Relaxed structures: P2/c ZnWO4(110) on Cmcm MgTi2O5(001)

2 cells of ZnWO4(110) on 4 of MgTi2O5(001), with [1-10] along [100]; the film is strained by +1.5% and −1.2% in the plane and −0.2% along its normal. The learned potential PET-MAD placed the film on the substrate, for up to three pairs of terminations. DFT then relaxed up to 6 Å on each side of the interface, with the rest of the substrate held and the rest of the film rigid, and the same atoms of each slab alone.

The interface (16 Mg, 160 O, 32 Ti, 20 W and 20 Zn atoms), relaxed in r2SCAN+rVV10:
248
Lattice="-7.4632 0 0 0 -9.7051 0 0 0 51.2" pbc="T T F"
O -5.596 -7.079 6.605
O -1.865 -7.079 6.605
O -7.462 -2.227 6.605
O -3.73 -2.227 6.605
Mg -3.732 -7.682 6.73
Mg 0 -7.682 6.73
Mg -5.598 -2.83 6.73
Mg -1.866 -2.83 6.73
O -3.733 -9.27 7.821
O -0.001 -9.27 7.821
O -5.599 -4.418 7.821
O -1.867 -4.418 7.821
Ti -5.598 -6.167 8.3
Ti -1.867 -6.167 8.3
Ti -3.733 -1.315 8.3
Ti -0.001 -1.315 8.3
O -3.733 -6.632 8.456
O -0.002 -6.632 8.456
O -5.599 -1.78 8.456
O -1.867 -1.78 8.456
O -5.598 -7.927 9.633
O -1.866 -7.927 9.633
O -3.732 -3.074 9.633
O -0.001 -3.074 9.633
Ti -7.461 -8.443 9.699
Ti -3.729 -8.443 9.699
Ti -5.595 -3.59 9.699
Ti -1.863 -3.59 9.699
O -5.597 -5.306 10.144
O -1.865 -5.306 10.144
O -3.731 -0.453 10.144
O 0.001 -0.453 10.144
O -3.732 -7.589 11.504
O 0 -7.589 11.504
Mg -5.597 -6.76 11.504
Mg -1.866 -6.76 11.504
O -5.597 -2.737 11.504
O -1.866 -2.737 11.504
Mg -3.732 -1.907 11.504
Mg 0 -1.907 11.504
O -5.597 -5.309 12.864
O -1.866 -5.309 12.864
O -3.732 -0.456 12.864
O 0 -0.456 12.864
Ti -3.732 -8.412 13.33
Ti 0 -8.412 13.33
Ti -5.597 -3.56 13.33
Ti -1.866 -3.56 13.33
O -5.597 -7.897 13.374
O -1.866 -7.897 13.374
O -3.732 -3.044 13.374
O 0 -3.044 13.374
O -3.732 -6.661 14.619
O 0 -6.661 14.619
O -5.597 -1.808 14.619
O -1.866 -1.808 14.619
Ti -5.597 -6.145 14.663
Ti -1.866 -6.145 14.663
Ti -3.732 -1.293 14.663
Ti 0 -1.293 14.663
O -3.732 -9.249 15.129
O 0 -9.249 15.129
O -5.597 -4.396 15.129
O -1.866 -4.396 15.129
Mg -3.732 -7.798 16.489
Mg 0 -7.798 16.489
O -5.597 -6.968 16.489
O -1.866 -6.968 16.489
Mg -5.597 -2.945 16.489
Mg -1.866 -2.945 16.489
O -3.732 -2.116 16.489
O 0 -2.116 16.489
O -3.732 -9.249 17.848
O 0 -9.249 17.848
O -5.597 -4.396 17.848
O -1.866 -4.396 17.848
Ti -5.597 -6.145 18.314
Ti -1.866 -6.145 18.314
Ti -3.732 -1.293 18.314
Ti 0 -1.293 18.314
O -3.732 -6.661 18.358
O 0 -6.661 18.358
O -5.597 -1.808 18.358
O -1.866 -1.808 18.358
Ti -3.732 -8.412 19.647
Ti 0 -8.412 19.647
O -5.597 -7.897 19.603
O -1.866 -7.897 19.603
Ti -5.597 -3.56 19.647
Ti -1.866 -3.56 19.647
O -3.732 -3.044 19.603
O 0 -3.044 19.603
O -5.597 -5.309 20.113
O -1.866 -5.309 20.113
O -3.732 -0.456 20.113
O 0 -0.456 20.113
O -3.749 -7.603 21.478
O -0.014 -7.58 21.459
Mg -1.888 -6.761 21.474
Mg -5.605 -6.749 21.481
O -5.578 -2.743 21.487
O -1.851 -2.745 21.476
Mg -7.454 -1.921 21.462
Mg -3.709 -1.896 21.483
O -1.969 -5.29 22.833
O -7.367 -0.461 22.803
O -5.568 -5.257 22.855
O -3.751 -0.443 22.884
Ti -3.762 -8.399 23.316
Ti -0.009 -8.427 23.268
O -5.62 -7.878 23.31
O -1.903 -7.914 23.31
Ti -5.557 -3.507 23.315
Ti -1.856 -3.549 23.337
O -7.429 -3.043 23.34
O -3.703 -3.021 23.334
O -0.056 -6.581 24.445
O -1.814 -1.728 24.495
O -3.81 -6.638 24.633
Ti -5.71 -6.085 24.6
Ti -1.875 -6.127 24.596
O -5.521 -1.809 24.645
Ti -7.448 -1.317 24.6
Ti -3.635 -1.275 24.657
O -0.01 -9.275 25.041
O -1.828 -4.397 25.115
O -3.742 -9.229 25.192
O -5.611 -4.364 25.206
O -5.733 -7.293 26.144
O -1.985 -7.337 26.162
O -3.618 -2.606 26.166
O -7.316 -2.402 26.26
Zn -0.12 -7.989 26.516
W -3.864 -7.49 26.643
W -5.471 -2.721 26.722
Zn -1.716 -3.159 26.834
O -3.881 -5.96 27.487
O -5.265 -1.19 27.523
O -0.75 -4.697 27.646
O -0.372 -9.387 27.786
O -4.191 -8.618 27.918
O -5.444 -3.797 28.116
O -1.708 -2.019 28.68
O -1.669 -6.954 28.838
W -0.712 -5.423 29.249
Zn -4.453 -0.496 29.246
Zn -4.529 -5.316 29.251
W -0.7 -0.513 29.301
O -6.514 -6.176 29.373
O -2.673 -4.473 29.513
O -2.591 -9.38 29.623
O -6.58 -1.292 29.623
O -3.991 -2.197 30.248
O -4.022 -7.065 30.3
O -0.431 -3.845 30.303
O -0.396 -8.687 30.411
W -2.371 -2.929 30.54
W -2.38 -7.753 30.554
Zn -6.138 -7.738 30.634
Zn -6.15 -2.928 30.623
O -1.369 -6.218 31.123
O -1.37 -1.427 31.112
O -5.109 -9.424 31.208
O -5.131 -4.575 31.205
O -2.483 -8.453 32.204
O -2.483 -3.601 32.204
O -6.201 -6.826 32.355
O -6.201 -1.974 32.355
W -5.188 -5.291 32.869
Zn -1.49 -5.267 32.875
W -5.188 -0.438 32.869
Zn -1.49 -0.415 32.875
O -7.141 -9.233 33.101
O -3.575 -6.019 33.084
O -7.141 -4.381 33.101
O -3.575 -1.166 33.084
O -4.905 -8.61 33.932
O -1.005 -6.967 33.947
O -4.905 -3.757 33.932
O -1.005 -2.114 33.947
W -6.859 -7.697 34.163
Zn -3.096 -7.719 34.158
Zn -3.096 -2.866 34.158
W -6.859 -2.845 34.163
O -5.843 -6.165 34.678
O -5.843 -1.312 34.678
O -2.101 -9.386 34.828
O -2.101 -4.534 34.828
O -6.949 -8.43 35.804
O -6.949 -3.578 35.804
O -3.203 -6.803 35.955
O -3.203 -1.951 35.955
W -2.19 -5.268 36.468
Zn -5.956 -5.244 36.474
Zn -5.956 -0.392 36.474
W -2.19 -0.415 36.468
O -4.143 -9.21 36.7
O -0.578 -5.995 36.683
O -4.143 -4.358 36.7
O -0.578 -1.143 36.683
O -1.907 -8.587 37.532
O -5.471 -6.944 37.547
O -1.907 -3.734 37.532
O -5.471 -2.091 37.547
W -3.861 -7.674 37.763
Zn -0.098 -7.696 37.758
W -3.861 -2.822 37.763
Zn -0.098 -2.843 37.758
O -2.846 -6.142 38.277
O -2.846 -1.289 38.277
O -6.566 -9.363 38.428
O -6.566 -4.51 38.428
O -3.94 -8.424 39.389
O -3.94 -3.572 39.389
O -0.187 -6.801 39.564
O -0.187 -1.948 39.564
W -6.655 -5.264 40.049
W -6.655 -0.412 40.049
Zn -2.949 -5.227 40.094
Zn -2.949 -0.374 40.094
O -1.122 -9.202 40.308
O -5.066 -6.032 40.266
O -1.122 -4.35 40.308
O -5.066 -1.179 40.266
O -2.458 -6.915 41.135
O -2.458 -2.062 41.135
O -6.362 -8.625 41.192
O -6.362 -3.773 41.192
Zn -4.523 -7.74 41.318
Zn -4.523 -2.887 41.318
W -0.872 -7.662 41.378
W -0.872 -2.809 41.378
O -7.298 -6.138 41.904
O -7.298 -1.285 41.904
O -3.591 -9.409 41.956
O -3.591 -4.556 41.956
O -0.935 -8.363 43.008
O -0.935 -3.51 43.008
O -4.406 -7.056 43.139
O -4.406 -2.203 43.139
Zn -7.126 -4.855 43.37
Zn -7.126 -0.003 43.37
W -4.008 -5.375 43.534
W -4.008 -0.522 43.534
O -5.535 -9.589 44.287
O -5.535 -4.737 44.287
O -2.652 -5.355 44.591
O -2.652 -0.503 44.591

The strained slab of P2/c ZnWO4(110) alone (80 O, 20 W and 20 Zn atoms), relaxed in r2SCAN+rVV10:
120
Lattice="-7.4632 0 0 0 -9.7051 0 0 0 32" pbc="T T F"
O -6.388 -7.586 6.721
O -6.388 -2.733 6.721
O -3.499 -8.207 7.017
O -3.5 -3.355 7.017
W -5.026 -7.564 7.773
W -5.026 -2.711 7.773
Zn -1.898 -8.056 7.931
Zn -1.9 -3.204 7.933
O -4.637 -5.88 8.179
O -4.636 -1.028 8.179
O -0.631 -9.408 8.315
O -0.631 -4.556 8.315
O -5.448 -8.379 9.352
O -1.741 -6.789 9.418
O -5.449 -3.526 9.352
O -1.741 -1.936 9.418
W -0.7 -5.261 9.942
W -0.701 -0.408 9.942
Zn -4.508 -5.19 10.005
Zn -4.508 -0.337 10.005
O -2.675 -9.155 10.127
O -2.675 -4.302 10.126
O -6.579 -6.017 10.178
O -6.579 -1.164 10.178
O -0.45 -8.578 11.017
O -0.45 -3.725 11.017
O -3.973 -6.894 11.06
O -3.973 -2.042 11.06
Zn -6.091 -7.699 11.223
Zn -6.091 -2.847 11.223
W -2.382 -7.665 11.271
W -2.382 -2.812 11.271
O -1.385 -6.127 11.754
O -1.385 -1.275 11.755
O -5.096 -9.353 11.934
O -5.096 -4.501 11.934
O -2.477 -8.42 12.892
O -2.477 -3.567 12.892
O -6.194 -6.793 13.043
O -6.194 -1.94 13.043
W -5.182 -5.258 13.557
Zn -1.484 -5.234 13.563
W -5.182 -0.405 13.557
Zn -1.484 -0.381 13.563
O -7.135 -9.2 13.789
O -3.569 -5.985 13.771
O -7.135 -4.347 13.789
O -3.569 -1.133 13.771
O -4.899 -8.576 14.62
O -0.999 -6.934 14.635
O -4.899 -3.724 14.62
O -0.999 -2.081 14.635
Zn -3.09 -7.686 14.846
Zn -3.09 -2.833 14.846
W -6.853 -7.664 14.851
W -6.853 -2.811 14.851
O -5.837 -6.131 15.366
O -5.837 -1.279 15.366
O -2.095 -9.352 15.516
O -2.095 -4.5 15.516
O -6.942 -8.397 16.492
O -6.942 -3.544 16.492
O -3.197 -6.77 16.643
O -3.197 -1.917 16.643
Zn -5.95 -5.211 17.162
W -2.184 -5.234 17.156
Zn -5.95 -0.358 17.162
W -2.184 -0.382 17.156
O -4.137 -9.177 17.388
O -0.572 -5.962 17.371
O -4.137 -4.324 17.388
O -0.572 -1.109 17.371
O -1.901 -8.553 18.22
O -5.465 -6.91 18.235
O -1.901 -3.7 18.22
O -5.465 -2.058 18.235
Zn -0.092 -7.662 18.446
Zn -0.092 -2.81 18.446
W -3.855 -7.641 18.451
W -3.855 -2.788 18.451
O -2.84 -6.108 18.965
O -2.84 -1.256 18.965
O -6.56 -9.329 19.116
O -6.56 -4.477 19.116
O -3.934 -8.391 20.077
O -3.934 -3.538 20.077
O -0.181 -6.768 20.252
O -0.181 -1.915 20.252
W -6.649 -5.231 20.737
W -6.649 -0.378 20.737
Zn -2.942 -5.193 20.782
Zn -2.942 -0.341 20.782
O -1.116 -9.169 20.996
O -5.06 -5.998 20.954
O -1.116 -4.316 20.996
O -5.06 -1.146 20.954
O -2.451 -6.881 21.823
O -2.451 -2.029 21.823
O -6.356 -8.592 21.88
O -6.356 -3.739 21.88
Zn -4.517 -7.706 22.006
Zn -4.517 -2.854 22.006
W -0.865 -7.628 22.066
W -0.865 -2.776 22.066
O -3.585 -9.375 22.644
O -7.292 -6.104 22.592
O -3.585 -4.522 22.644
O -7.292 -1.251 22.592
O -0.929 -8.329 23.696
O -0.929 -3.477 23.696
O -4.4 -7.022 23.827
O -4.4 -2.17 23.827
Zn -7.12 -9.674 24.058
Zn -7.12 -4.822 24.058
W -4.002 -5.341 24.222
W -4.002 -0.488 24.222
O -5.529 -9.556 24.975
O -5.529 -4.703 24.975
O -2.646 -5.322 25.279
O -2.646 -0.469 25.279

The interface (16 Mg, 160 O, 32 Ti, 20 W and 20 Zn atoms), relaxed in r2SCAN+rVV10:
248
Lattice="-7.4632 0 0 0 -9.7051 0 0 0 51.2" pbc="T T F"
O -5.598 -5.278 6.759
O -1.867 -5.278 6.759
O -3.732 -0.426 6.759
O -0.001 -0.426 6.759
O -5.597 -7.934 7.238
O -1.866 -7.934 7.238
O -3.731 -3.081 7.238
O 0 -3.081 7.238
Ti -3.733 -8.485 7.408
Ti -0.002 -8.485 7.408
Ti -5.599 -3.632 7.408
Ti -1.867 -3.632 7.408
Ti -5.599 -6.224 8.421
Ti -1.867 -6.224 8.421
Ti -3.733 -1.372 8.421
Ti -0.001 -1.372 8.421
O -3.732 -6.674 8.499
O 0 -6.674 8.499
O -5.598 -1.822 8.499
O -1.866 -1.822 8.499
O -3.733 -9.278 9.046
O -0.001 -9.278 9.046
O -5.599 -4.426 9.046
O -1.867 -4.426 9.046
Mg -3.732 -7.776 10.405
Mg 0 -7.776 10.405
O -5.597 -6.962 10.352
O -1.865 -6.962 10.352
Mg -5.598 -2.924 10.405
Mg -1.866 -2.924 10.405
O -3.731 -2.109 10.352
O 0 -2.109 10.352
O -3.732 -9.249 11.729
O 0 -9.249 11.729
O -5.597 -4.396 11.729
O -1.866 -4.396 11.729
O -3.732 -6.661 12.239
O 0 -6.661 12.239
Ti -5.597 -6.145 12.195
Ti -1.866 -6.145 12.195
O -5.597 -1.808 12.239
O -1.866 -1.808 12.239
Ti -3.732 -1.293 12.195
Ti 0 -1.293 12.195
Ti -3.732 -8.412 13.528
Ti 0 -8.412 13.528
O -5.597 -7.897 13.484
O -1.866 -7.897 13.484
Ti -5.597 -3.56 13.528
Ti -1.866 -3.56 13.528
O -3.732 -3.044 13.484
O 0 -3.044 13.484
O -5.597 -5.309 13.994
O -1.866 -5.309 13.994
O -3.732 -0.456 13.994
O 0 -0.456 13.994
O -3.732 -7.589 15.353
O 0 -7.589 15.353
Mg -5.597 -6.76 15.353
Mg -1.866 -6.76 15.353
O -5.597 -2.737 15.353
O -1.866 -2.737 15.353
Mg -3.732 -1.907 15.353
Mg 0 -1.907 15.353
O -5.597 -5.309 16.713
O -1.866 -5.309 16.713
O -3.732 -0.456 16.713
O 0 -0.456 16.713
Ti -3.732 -8.412 17.179
Ti 0 -8.412 17.179
O -5.597 -7.897 17.223
O -1.866 -7.897 17.223
Ti -5.597 -3.56 17.179
Ti -1.866 -3.56 17.179
O -3.732 -3.044 17.223
O 0 -3.044 17.223
O -3.732 -6.661 18.468
O 0 -6.661 18.468
Ti -5.597 -6.145 18.512
Ti -1.866 -6.145 18.512
O -5.597 -1.808 18.468
O -1.866 -1.808 18.468
Ti -3.732 -1.293 18.512
Ti 0 -1.293 18.512
O -3.732 -9.249 18.978
O 0 -9.249 18.978
O -5.597 -4.396 18.978
O -1.866 -4.396 18.978
Mg -0.039 -7.787 20.327
O -5.629 -6.961 20.339
O -1.903 -6.949 20.34
Mg -1.839 -2.944 20.336
O -7.429 -2.125 20.329
Mg -3.755 -7.821 20.365
Mg -5.559 -2.957 20.356
O -3.698 -2.098 20.358
O -0.153 -9.276 21.638
O -3.733 -9.285 21.745
O -5.459 -4.41 21.728
O -1.81 -4.391 21.701
Ti -7.42 -1.295 22.145
O -3.782 -6.654 22.197
O -0.073 -6.63 22.206
Ti -5.625 -6.165 22.159
Ti -1.929 -6.126 22.161
O -5.531 -1.789 22.213
O -1.809 -1.819 22.224
Ti -3.689 -1.308 22.195
O -5.699 -7.973 23.182
O -7.322 -3.1 23.32
Ti -0.064 -8.402 23.401
Ti -3.881 -8.42 23.536
O -1.995 -7.887 23.45
Ti -5.514 -3.578 23.508
Ti -1.742 -3.518 23.479
O -3.62 -3.002 23.504
O -7.395 -0.441 23.913
O -5.605 -5.321 24.015
O -1.994 -5.257 23.991
O -3.757 -0.431 24.108
O -0.069 -7.602 25.174
Mg -2.045 -6.829 25.165
O -1.465 -2.53 25.183
O -4.196 -7.525 25.268
O -5.434 -2.812 25.381
Mg -3.489 -1.98 25.36
Mg -7.079 -1.672 25.416
Mg -5.945 -6.474 25.556
O -0.282 -4.947 26.076
O -2.095 -8.345 26.486
O -6.595 -0.014 26.483
O -3.023 -3.56 26.709
Zn -4.06 -8.669 26.812
Zn -4.947 -3.849 26.921
W -1.221 -3.724 26.936
W -0.36 -8.556 27.033
O -3.78 -0.838 27.348
O -4.295 -5.686 27.397
O -0.11 -2.358 27.392
O -7.061 -7.049 27.611
O -0.916 -9.407 28.557
O -4.794 -7.937 28.603
O -1.251 -4.565 28.559
O -4.974 -2.929 28.64
W -3.945 -6.286 29.072
W -3.878 -1.422 29.069
O -2.286 -6.976 29.174
Zn -0.236 -6.151 29.24
Zn -0.137 -1.432 29.163
O -2.278 -2.176 29.281
O -5.866 -5.356 29.427
O -5.782 -0.532 29.381
O -3.526 -9.617 30.124
O -3.614 -4.738 30.106
O -7.091 -7.924 30.286
O -7.152 -3.074 30.268
W -5.508 -8.703 30.429
Zn -1.736 -8.698 30.362
Zn -1.831 -3.846 30.424
W -5.541 -3.818 30.454
O -4.483 -7.145 30.891
O -4.475 -2.308 30.931
O -0.798 -5.519 31.108
O -0.77 -0.675 31.11
O -5.592 -9.44 32.066
O -5.592 -4.587 32.066
O -1.846 -7.813 32.217
O -1.846 -2.961 32.217
Zn -4.599 -6.254 32.737
W -0.834 -6.278 32.731
Zn -4.599 -1.401 32.737
W -0.834 -1.425 32.731
O -6.685 -7.005 32.946
O -6.685 -2.153 32.946
O -2.787 -5.367 32.963
O -2.787 -0.515 32.963
O -0.55 -9.596 33.794
O -4.114 -7.954 33.809
O -0.55 -4.744 33.794
O -4.114 -3.101 33.809
Zn -6.205 -8.706 34.021
W -2.504 -8.684 34.025
Zn -6.205 -3.853 34.021
W -2.504 -3.832 34.025
O -1.489 -7.152 34.54
O -1.489 -2.299 34.54
O -5.21 -5.52 34.69
O -5.21 -0.668 34.69
O -2.594 -9.417 35.666
O -2.594 -4.564 35.666
O -6.312 -7.79 35.817
O -6.312 -2.937 35.817
W -5.299 -6.255 36.331
Zn -1.602 -6.231 36.336
W -5.299 -1.402 36.331
Zn -1.602 -1.378 36.336
O -3.687 -6.982 36.545
O -3.687 -2.13 36.545
O -7.252 -5.344 36.562
O -7.252 -0.492 36.562
O -5.016 -9.573 37.394
O -1.116 -7.931 37.409
O -5.016 -4.721 37.394
O -1.116 -3.078 37.409
W -6.97 -8.661 37.625
Zn -3.207 -8.682 37.62
W -6.97 -3.808 37.625
Zn -3.207 -3.83 37.62
O -5.955 -7.128 38.139
O -5.955 -2.276 38.139
O -2.212 -5.497 38.29
O -2.212 -0.644 38.29
O -7.049 -9.411 39.251
O -7.049 -4.558 39.251
O -3.296 -7.788 39.426
O -3.296 -2.935 39.426
W -2.301 -6.251 39.911
W -2.301 -1.398 39.911
Zn -6.058 -6.213 39.956
Zn -6.058 -1.361 39.956
O -0.711 -7.019 40.128
O -0.711 -2.166 40.128
O -4.231 -5.336 40.17
O -4.231 -0.484 40.17
O -5.566 -7.902 40.997
O -5.566 -3.049 40.997
O -2.008 -9.612 41.054
O -2.008 -4.76 41.054
Zn -0.169 -8.726 41.18
W -3.98 -8.649 41.24
Zn -0.169 -3.874 41.18
W -3.98 -3.796 41.24
O -2.943 -7.124 41.767
O -6.7 -5.543 41.818
O -2.943 -2.272 41.767
O -6.7 -0.69 41.818
O -4.044 -9.35 42.87
O -4.044 -4.497 42.87
O -0.052 -8.043 43.001
O -0.052 -3.19 43.001
Zn -2.772 -5.842 43.232
Zn -2.772 -0.989 43.232
W -7.117 -6.361 43.397
W -7.117 -1.509 43.397
O -1.181 -5.723 44.149
O -1.181 -0.871 44.149
O -5.761 -6.342 44.453
O -5.761 -1.489 44.453

The interface (16 Mg, 160 O, 32 Ti, 20 W and 20 Zn atoms), relaxed in r2SCAN+rVV10:
248
Lattice="-7.4632 0 0 0 -9.7051 0 0 0 51.84" pbc="T T F"
O -5.598 -5.278 6.587
O -1.867 -5.278 6.587
O -3.732 -0.426 6.587
O -0.001 -0.426 6.587
O -5.597 -7.934 7.066
O -1.866 -7.934 7.066
O -3.731 -3.081 7.066
O 0 -3.081 7.066
Ti -3.733 -8.485 7.236
Ti -0.002 -8.485 7.236
Ti -5.599 -3.632 7.236
Ti -1.867 -3.632 7.236
Ti -5.599 -6.224 8.249
Ti -1.867 -6.224 8.249
Ti -3.733 -1.372 8.249
Ti -0.001 -1.372 8.249
O -3.732 -6.674 8.326
O 0 -6.674 8.326
O -5.598 -1.822 8.326
O -1.866 -1.822 8.326
O -3.733 -9.278 8.874
O -0.001 -9.278 8.874
O -5.599 -4.426 8.874
O -1.867 -4.426 8.874
Mg -3.732 -7.776 10.232
Mg 0 -7.776 10.232
O -5.597 -6.962 10.18
O -1.865 -6.962 10.18
Mg -5.598 -2.924 10.232
Mg -1.866 -2.924 10.232
O -3.731 -2.109 10.18
O 0 -2.109 10.18
O -3.732 -9.249 11.556
O 0 -9.249 11.556
O -5.597 -4.396 11.556
O -1.866 -4.396 11.556
Ti -5.597 -6.145 12.022
Ti -1.866 -6.145 12.022
Ti -3.732 -1.293 12.022
Ti 0 -1.293 12.022
O -3.732 -6.661 12.066
O 0 -6.661 12.066
O -5.597 -1.808 12.066
O -1.866 -1.808 12.066
O -5.597 -7.897 13.311
O -1.866 -7.897 13.311
O -3.732 -3.044 13.311
O 0 -3.044 13.311
Ti -3.732 -8.412 13.355
Ti 0 -8.412 13.355
Ti -5.597 -3.56 13.355
Ti -1.866 -3.56 13.355
O -5.597 -5.309 13.821
O -1.866 -5.309 13.821
O -3.732 -0.456 13.821
O 0 -0.456 13.821
O -3.732 -7.589 15.181
O 0 -7.589 15.181
Mg -5.597 -6.76 15.181
Mg -1.866 -6.76 15.181
O -5.597 -2.737 15.181
O -1.866 -2.737 15.181
Mg -3.732 -1.907 15.181
Mg 0 -1.907 15.181
O -5.597 -5.309 16.541
O -1.866 -5.309 16.541
O -3.732 -0.456 16.541
O 0 -0.456 16.541
Ti -3.732 -8.412 17.007
Ti 0 -8.412 17.007
Ti -5.597 -3.56 17.007
Ti -1.866 -3.56 17.007
O -5.597 -7.897 17.051
O -1.866 -7.897 17.051
O -3.732 -3.044 17.051
O 0 -3.044 17.051
O -3.732 -6.661 18.296
O 0 -6.661 18.296
Ti -5.597 -6.145 18.34
Ti -1.866 -6.145 18.34
O -5.597 -1.808 18.296
O -1.866 -1.808 18.296
Ti -3.732 -1.293 18.34
Ti 0 -1.293 18.34
O -3.732 -9.249 18.806
O 0 -9.249 18.806
O -5.597 -4.396 18.806
O -1.866 -4.396 18.806
O -1.872 -6.968 20.15
Mg -3.713 -7.818 20.181
Mg -0.032 -7.818 20.185
O -5.607 -6.985 20.175
Mg -5.583 -2.929 20.162
Mg -1.864 -2.935 20.169
O -7.46 -2.102 20.176
O -3.718 -2.101 20.174
O -3.715 -9.276 21.535
O -0.049 -9.269 21.547
O -5.551 -4.418 21.529
O -1.858 -4.389 21.501
O -3.739 -6.654 22.02
O -0.017 -6.633 22.027
Ti -5.607 -6.226 21.957
Ti -1.875 -6.1 21.977
O -5.579 -1.793 22.019
Ti -7.449 -1.271 21.995
Ti -3.726 -1.266 22.023
O -1.854 -1.812 22.092
O -5.633 -7.891 23.166
Ti -5.562 -3.61 23.212
O -1.878 -7.924 23.259
O -7.378 -3.064 23.277
Ti -3.726 -8.384 23.388
Ti -0.046 -8.39 23.415
Ti -1.851 -3.52 23.371
O -3.76 -3.042 23.362
O -1.89 -5.298 23.768
O -5.607 -5.271 23.862
O -7.377 -0.442 23.873
O -3.791 -0.442 23.878
Mg -5.641 -6.854 24.927
O -3.808 -7.44 24.968
O -1.775 -2.666 25.01
Mg -7.418 -2.006 25.021
O -0.011 -7.474 25.074
Mg -1.921 -6.744 25.111
Mg -3.609 -1.923 25.167
O -5.593 -2.652 25.505
O -1.895 -9.694 26.245
O -1.766 -5.101 26.361
Zn -5.231 -3.523 27.113
O -3.255 -2.619 27.238
O -2.934 -7.365 27.374
W -2.083 -4.067 27.698
W -2.072 -8.935 27.773
O -4.065 -4.958 27.91
O -0.538 -3.167 27.895
O -4.115 -0.089 27.986
O -0.368 -8.25 28.064
Zn -5.849 -8.921 28.223
O -5.42 -7.116 28.741
O -5.453 -2.308 28.776
O -1.857 -5.525 28.948
O -1.912 -0.797 28.898
W -3.746 -6.469 29.057
W -3.79 -1.659 29.121
Zn -0.149 -6.551 29.201
Zn -0.132 -1.793 29.225
O -2.836 -3.17 29.631
O -2.867 -8.022 29.695
O -6.648 -4.919 29.833
O -6.618 -0.099 29.839
O -3.957 -5.766 30.701
O -3.996 -0.937 30.747
O -0.242 -7.505 30.945
O -0.244 -2.646 30.963
Zn -2.963 -9.005 31.418
W -6.666 -4.184 31.439
Zn -2.965 -4.159 31.404
W -6.691 -9.025 31.487
O -5.097 -8.246 31.638
O -5.067 -3.394 31.624
O -1.175 -5.08 31.707
O -1.171 -0.223 31.688
O -2.506 -7.348 32.532
O -6.406 -5.705 32.516
O -2.506 -2.495 32.532
O -6.406 -0.853 32.516
Zn -4.597 -6.596 32.743
W -0.897 -6.618 32.748
W -0.897 -1.765 32.748
Zn -4.597 -1.744 32.743
O -7.345 -8.15 33.262
O -7.345 -3.297 33.262
O -3.602 -4.929 33.413
O -3.602 -0.076 33.413
O -0.987 -5.885 34.388
O -0.987 -1.032 34.388
O -4.704 -7.512 34.539
O -4.704 -2.659 34.539
Zn -7.457 -9.071 35.059
W -3.692 -9.047 35.053
Zn -7.457 -4.218 35.059
W -3.692 -4.195 35.053
O -2.079 -8.319 35.267
O -5.645 -5.105 35.285
O -2.079 -3.467 35.267
O -5.645 -0.252 35.285
O -6.972 -7.371 36.131
O -3.408 -5.729 36.116
O -6.972 -2.519 36.131
O -3.408 -0.876 36.116
W -5.362 -6.641 36.347
Zn -1.599 -6.619 36.342
W -5.362 -1.788 36.347
Zn -1.599 -1.767 36.342
O -4.347 -8.173 36.862
O -4.347 -3.321 36.862
O -0.604 -4.952 37.012
O -0.604 -0.1 37.012
O -5.452 -5.908 37.988
O -5.452 -1.056 37.988
O -1.707 -7.535 38.139
O -1.707 -2.682 38.139
Zn -4.46 -9.094 38.658
W -0.694 -9.07 38.652
Zn -4.46 -4.242 38.658
W -0.694 -4.218 38.652
O -6.545 -8.343 38.867
O -2.647 -5.128 38.884
O -6.545 -3.49 38.867
O -2.647 -0.275 38.884
O -0.417 -5.754 39.701
O -0.417 -0.901 39.701
O -3.949 -7.436 39.751
O -3.949 -2.583 39.751
W -2.361 -6.657 39.923
W -2.361 -1.804 39.923
Zn -6.087 -6.684 40.002
Zn -6.087 -1.831 40.002
O -1.347 -8.19 40.442
O -1.347 -3.338 40.442
O -5.099 -5.064 40.655
O -5.099 -0.211 40.655
O -2.388 -5.907 41.577
O -2.388 -1.054 41.577
O -6.221 -7.707 41.69
O -6.221 -2.855 41.69
Zn -1.322 -9.069 42.201
Zn -1.322 -4.216 42.201
W -5.288 -9.2 42.313
W -5.288 -4.347 42.313
O -3.59 -8.585 42.582
O -7.143 -5.25 42.565
O -3.59 -3.732 42.582
O -7.143 -0.397 42.565
Zn -3.158 -6.803 43.183
Zn -3.158 -1.95 43.183
O -1.177 -7.485 43.423
O -4.912 -5.94 43.386
O -1.177 -2.633 43.423
O -4.912 -1.088 43.386
W -6.906 -6.799 43.752
W -6.906 -1.946 43.752
O -5.92 -8.301 44.07
O -5.92 -3.449 44.07
O -7.128 -6.093 45.274
O -7.128 -1.24 45.274
